Relaxed structures: Fd-3m TiW(100) [bcc (100)] on F-43m BP(100)

1 cell of TiW(100) on 2 of BP(100), with [01-1] along [001]; the film is strained by +1.0% and +1.0% in the plane and −1.3% along its normal. The learned potential PET-MAD placed the film on the substrate, for up to three pairs of terminations. DFT then relaxed up to 6 Å on each side of the interface, with the rest of the substrate held and the rest of the film rigid, and the same atoms of each slab alone.

The interface (20 B, 20 P, 8 Ti and 8 W atoms), relaxed in r2SCAN+rVV10:
56
Lattice="3.201 3.201 0 -3.201 3.201 0 0 0 48" pbc="T T F"
B 3.195 3.197 7.189
P -0.001 1.741 7.464
P 0.002 4.653 7.466
B -1.598 1.602 8.662
B 1.6 1.599 8.659
P -1.596 3.201 9.805
P 1.599 3.201 9.804
B 0 0 10.93
B 0.001 3.202 10.93
P 0 1.601 12.06
P 0 4.802 12.06
B -1.601 1.601 13.192
B 1.601 1.601 13.192
P -1.6 3.201 14.324
P 1.6 3.201 14.324
B 0 0 15.456
B 0 3.201 15.456
P 0 1.601 16.587
P 0 4.802 16.587
B -1.601 1.601 17.719
B 1.601 1.601 17.719
P -1.6 3.201 18.851
P 1.6 3.201 18.851
B 0 0 19.983
B 0 3.201 19.983
P 0 1.601 21.114
P 0 4.802 21.114
B -1.601 1.601 22.246
B 1.601 1.601 22.246
P -1.599 3.203 23.378
P 1.599 3.199 23.378
B 0 3.201 24.516
B 3.201 3.201 24.505
P -0.007 1.592 25.64
P 0.006 4.81 25.641
B 1.6 1.6 26.737
B 1.6 4.801 26.788
P -1.556 3.228 27.902
P 1.555 3.173 27.903
B -0.001 3.201 29.095
Ti 1.598 4.802 29.79
W 1.599 1.6 29.917
Ti -0.002 3.201 31.439
W 3.199 3.201 31.468
Ti 1.598 1.601 33.001
W 1.598 4.802 32.992
W -0.003 3.201 34.598
Ti 3.199 3.202 34.586
W 1.598 1.601 36.125
Ti 1.597 4.802 36.126
Ti -0.005 3.202 37.714
W 3.198 3.2 37.678
Ti 1.597 1.599 39.295
W 1.597 4.801 39.275
W 0 3.204 40.604
Ti 3.194 3.199 40.842

The strained slab of Fd-3m TiW(100) [bcc (100)] alone (8 Ti and 8 W atoms), relaxed in r2SCAN+rVV10:
16
Lattice="3.201 3.201 0 -3.201 3.201 0 0 0 24" pbc="T T F"
Ti 1.595 4.804 6.562
W 1.595 1.603 6.818
Ti -0.006 3.204 8.038
W 3.195 3.204 8.108
Ti 1.595 1.603 9.631
W 1.595 4.804 9.648
Ti 3.196 3.205 11.244
W -0.006 3.204 11.251
W 1.595 1.604 12.775
Ti 1.594 4.805 12.775
W 3.195 3.203 14.328
Ti -0.007 3.205 14.364
Ti 1.594 1.602 15.944
W 1.595 4.804 15.924
W -0.003 3.207 17.253
Ti 3.192 3.202 17.491

The interface (20 B, 20 P, 8 Ti and 8 W atoms), relaxed in r2SCAN+rVV10:
56
Lattice="3.201 3.201 0 -3.201 3.201 0 0 0 48" pbc="T T F"
P 0.001 4.794 6.759
B -1.128 4.801 8.229
B 1.129 4.803 8.232
P -1.6 3.201 9.209
P 1.602 3.201 9.207
B 0.001 0.044 10.363
B 0.001 3.156 10.364
P 0 1.599 11.514
P 0.001 4.801 11.475
B -1.601 1.601 12.626
B 1.601 1.601 12.626
P -1.6 3.201 13.758
P 1.6 3.201 13.758
B 0 0 14.889
B 0 3.201 14.889
P 0 1.601 16.021
P 0 4.802 16.021
B -1.601 1.601 17.153
B 1.601 1.601 17.153
P -1.6 3.201 18.285
P 1.6 3.201 18.285
B 0 0 19.416
B 0 3.201 19.416
P 0 1.601 20.548
P 0 4.802 20.548
B -1.601 1.601 21.68
B 1.601 1.601 21.68
P -1.6 3.201 22.811
P 1.6 3.201 22.811
B -3.201 3.2 23.943
B -0.001 3.201 23.943
P 0 1.601 25.075
P 0 4.801 25.079
B 1.597 1.605 26.203
B 1.603 4.797 26.203
P -1.601 3.201 27.324
P 1.6 3.201 27.353
B -0.016 3.223 28.424
B 0.016 6.381 28.425
P -0.001 1.601 29.45
Ti 1.6 3.202 30.159
W -1.601 3.202 30.325
Ti -0.001 1.602 31.911
W -0.001 4.804 31.901
Ti -1.601 3.204 33.444
W 1.6 3.204 33.433
W -0.001 1.603 35.041
Ti -0.001 4.805 35.028
W -1.601 3.204 36.573
Ti 1.599 3.204 36.573
W -0.001 4.803 38.126
Ti -0.003 1.605 38.162
Ti -1.603 3.202 39.743
W 1.599 3.203 39.723
W 0.002 1.606 41.052
Ti -0.005 4.802 41.29
